Relaxed surfaces of CaH2S3Ba3 (P4/mmm)

Miller indices refer to the conventional cell with roughly a = 4.5 Å, c = 11.5 Å. A slab's termination, or an adsorbate's site, needn't be the most stable one. Unless it was free, the lattice is the bulk crystal's, which may come from another functional.

A (001) slab (3 Ba, 1 Ca, 2 H and 3 S atoms), relaxed in r2SCAN with the first 5 atoms held:
9
Lattice="4.5237 0 0 0 4.5237 0 0 0 24.3741" pbc="T T F"
Ca 0 0 10.638
H 2.262 0 10.638
H 0 2.262 10.638
Ba 2.262 2.262 13.174
S 0 0 13.376
S 0 0 7.915
Ba 2.262 2.262 8.262
S 2.262 2.262 16.333
Ba 0 0 16.418

A (110) slab (12 Ba, 4 Ca, 8 H and 12 S atoms), relaxed in r2SCAN with the first 16 atoms held:
36
Lattice="6.3975 0 0 0 11.6718 0 0 0 28.5949" pbc="T T F"
Ca 0 0 12.698
Ba 3.199 2.536 12.698
S 0 2.738 12.698
Ba 0 5.836 12.698
S 3.199 5.836 12.698
S 0 8.934 12.698
Ba 3.199 9.136 12.698
H 1.599 0 14.297
H 4.798 0 14.297
Ca 3.199 0 15.897
Ba 0 2.536 15.897
S 3.199 2.738 15.897
S 0 5.836 15.897
Ba 3.199 5.836 15.897
S 3.199 8.934 15.897
Ba 0 9.136 15.897
H 5.579 0 8.872
S 3.206 2.717 9.497
S 0.01 5.836 9.529
S 3.206 8.955 9.497
Ca 3.425 0 9.634
Ba 0.031 2.602 9.572
Ba 3.214 5.836 9.559
Ba 0.031 9.069 9.572
H 1.46 0 10.896
H 4.357 0 11.633
H 1.158 0 16.962
H 4.658 0 17.699
Ca 0.226 0 18.961
Ba 3.23 2.602 19.023
Ba 0.015 5.836 19.036
Ba 3.23 9.069 19.023
S 0.007 2.717 19.098
S 3.209 5.836 19.066
S 0.007 8.955 19.098
H 2.38 0 19.723

A (001) slab (3 Ba, 1 Ca, 2 H and 3 S atoms), relaxed in r2SCAN with the first 4 atoms held:
9
Lattice="4.5237 0 0 0 4.5237 0 0 0 24.9356" pbc="T T F"
Ba 2.262 2.262 10.436
S 0 0 10.638
Ba 0 0 13.736
S 2.262 2.262 13.736
Ca 0 0 7.977
H 2.262 0 8.02
H 0 2.262 8.02
S 0 0 16.898
Ba 2.262 2.262 16.888

A (111) slab (12 Ba, 4 Ca, 8 H and 12 S atoms), relaxed in r2SCAN with the first 12 atoms held:
36
Lattice="6.3975 0 0 3.1987 12.1022 0 0 0 28.1399" pbc="T T F"
Ba 6.397 7.965 11.857
Ca 3.199 10.411 12.527
Ba 3.199 0.755 13.198
S 6.397 0.95 13.251
S 3.199 3.937 14.07
Ba 6.397 3.937 14.07
H 4.798 9.989 14.07
H 7.997 9.989 14.07
S 6.397 6.925 14.889
Ba 3.199 7.12 14.942
Ca 6.397 9.566 15.612
Ba 3.199 12.012 16.283
S 6.37 8.782 8.773
H 8.723 11.597 8.789
Ba 3.232 9.145 8.91
Ca 6.582 11.307 9.56
Ba 6.396 1.704 10.213
S 3.162 1.824 10.187
H 4.481 10.974 10.665
Ba 3.194 4.746 11.074
S 6.39 4.754 11.1
H 7.575 10.767 11.478
S 3.2 7.796 11.705
S 3.201 0.103 16.345
H 4.364 9.284 16.666
Ba 3.2 3.104 17.312
S 6.398 3.108 17.339
H 7.774 9.034 17.408
S 3.185 6.136 17.929
Ba 6.417 6.329 17.923
Ca 3.399 8.725 18.582
Ba 6.414 11.123 19.291
H 5.516 8.459 19.365
S 3.187 11.28 19.407
S 3.193 1.912 20.204
Ba 6.397 2.03 20.229
